Relaxed structures: Na2SnF6

In Na2SnF6, every Na atom was replaced by Li, K or Ag. Each began in the structure of Na2SnF6, and the atoms and the lattice relaxed within its symmetry.

Na2SnF6 (P-31m), relaxed in SG4 (VASP):
{"group": "P-31m", "cell": {"a": 5.534, "c": 4.776}, "sites": [["F", "6k", 0, 0.2958, 0.2618], ["Na", "2c", "1/3", "2/3", 0], ["Sn", "1b", 0, 0, 0.5]]}

Li2SnF6 (P-31m), relaxed in SG4 (VASP):
{"group": "P-31m", "cell": {"a": 4.986, "c": 4.584}, "sites": [["F", "6k", 0, 0.3254, 0.2468], ["Li", "2c", "1/3", "2/3", 0], ["Sn", "1b", 0, 0, 0.5]]}

Li2SnF6 (P-31m), relaxed in r2SCAN+D3(BJ)-ATM (our DFT code):
{"group": "P-31m", "cell": {"a": 4.904, "c": 4.543}, "sites": [["F", "6k", 0, 0.328, 0.2463], ["Li", "2c", "1/3", "2/3", 0], ["Sn", "1b", 0, 0, 0.5]]}

K2SnF6 (P-31m), relaxed in SG4 (VASP):
{"group": "P-31m", "cell": {"a": 6.163, "c": 4.996}, "sites": [["F", "6k", 0, 0.2673, 0.2749], ["K", "2c", "1/3", "2/3", 0], ["Sn", "1b", 0, 0, 0.5]]}

K2SnF6 (P-31m), relaxed in r2SCAN+D3(BJ)-ATM (our DFT code):
{"group": "P-31m", "cell": {"a": 6.087, "c": 4.91}, "sites": [["F", "6k", 0, 0.2683, 0.2732], ["K", "2c", "1/3", "2/3", 0], ["Sn", "1b", 0, 0, 0.5]]}

Ag2SnF6 (P-31m), relaxed in r2SCAN (our DFT code):
{"group": "P-31m", "cell": {"a": 5.574, "c": 5.132}, "sites": [["Ag", "2c", "1/3", "2/3", 0], ["F", "6k", 0, 0.2897, 0.277], ["Sn", "1b", 0, 0, 0.5]]}

Ag2SnF6 (P-31m), relaxed in PBEsol (our DFT code):
{"group": "P-31m", "cell": {"a": 5.538, "c": 5.169}, "sites": [["Ag", "2c", "1/3", "2/3", 0], ["F", "6k", 0, 0.293, 0.277], ["Sn", "1b", 0, 0, 0.5]]}

Ag2SnF6 (P-31m), relaxed in SG4 (VASP):
{"group": "P-31m", "cell": {"a": 5.582, "c": 5.165}, "sites": [["Ag", "2c", "1/3", "2/3", 0], ["F", "6k", 0, 0.2916, 0.2759], ["Sn", "1b", 0, 0, 0.5]]}

Ag2SnF6 (P-31m), relaxed in r2SCAN+D3(BJ)-ATM (our DFT code):
{"group": "P-31m", "cell": {"a": 5.524, "c": 5.169}, "sites": [["Ag", "2c", "1/3", "2/3", 0], ["F", "6k", 0, 0.2919, 0.2787], ["Sn", "1b", 0, 0, 0.5]]}

Ag2SnF6 (P-31m), held on the lattice of Na2SnF6, relaxed in r2SCAN (our DFT code):
{"group": "P-31m", "cell": {"a": 5.43, "c": 4.741}, "sites": [["Ag", "2c", "1/3", "2/3", 0], ["F", "6k", 0, 0.2996, 0.2754], ["Sn", "1b", 0, 0, 0.5]]}

Ag2SnF6 (P-31m), held on the lattice of Na2SnF6, relaxed in PBEsol (our DFT code):
{"group": "P-31m", "cell": {"a": 5.497, "c": 4.747}, "sites": [["Ag", "2c", "1/3", "2/3", 0], ["F", "6k", 0, 0.2982, 0.272], ["Sn", "1b", 0, 0, 0.5]]}

Ag2SnF6 (P-31m), held on the lattice of Na2SnF6, relaxed in SG4 (VASP):
{"group": "P-31m", "cell": {"a": 5.535, "c": 4.775}, "sites": [["Ag", "2c", "1/3", "2/3", 0], ["F", "6k", 0, 0.2964, 0.2706], ["Sn", "1b", 0, 0, 0.5]]}

Ag2SnF6 (P-31m), held on the lattice of Na2SnF6, relaxed in r2SCAN+D3(BJ)-ATM (our DFT code):
{"group": "P-31m", "cell": {"a": 5.405, "c": 4.731}, "sites": [["Ag", "2c", "1/3", "2/3", 0], ["F", "6k", 0, 0.3011, 0.2764], ["Sn", "1b", 0, 0, 0.5]]}
